Relaxed point defects in LaNi4Ir (Cmmm)

Each is one defect in a periodic cell, named by the atoms that it adds and removes. Nearby atoms may have rearranged, and its site needn't be the most stable one. Unless it was free, the lattice is the bulk crystal's, which may come from another functional.

One interstitial H atom (HIr6La6Ni24, net moment 9.7 μB), relaxed in r2SCAN with the lattice free:
37
Lattice="0 0 7.9799 -7.4541 4.4427 3.99 14.8802 -17.818 -15.9598" pbc="T T T"
Ni 12.355 -16.196 -11.98
Ni 11.143 -15.576 -9.958
Ir 9.892 -13.361 -10.024
Ni 12.41 -16.285 -7.991
Ni 9.772 -11.876 -7.978
Ni 7.448 -10.458 -7.99
Ni 11.143 -15.576 -6.02
Ir 9.903 -13.356 -5.96
Ni 6.176 -11.119 -5.997
Ni 8.657 -11.118 -5.975
H 3.703 -6.667 -4.312
La 7.471 -13.329 -4.006
Ni 7.405 -10.437 -4.001
La 4.929 -8.903 -3.996
Ni 6.175 -11.122 -2.003
Ni 8.648 -11.127 -2.028
Ni 3.703 -6.667 -2.038
Ir -0.025 -4.444 -2.004
La 4.953 -8.897 -0.009
Ni 2.5 -7.304 -0.012
Ni 4.905 -6.03 -0.012
La 2.453 -4.438 -0.009
Ni -0.042 -2.877 -0.01
Ni -2.366 -1.459 0.002
Ni 3.703 -6.667 2.006
Ir -0.024 -4.448 1.986
Ni -1.251 -2.216 2.005
Ni 1.229 -2.216 1.982
Ir -2.497 0.021 2.02
La 2.476 -4.432 3.984
Ni 0.001 -2.898 3.979
La -0.066 -0.006 3.974
Ni -4.949 2.861 3.98
Ir -2.486 0.026 5.936
Ni -1.243 -2.208 5.952
Ni 1.231 -2.212 5.977
Ni -5.005 2.951 7.969
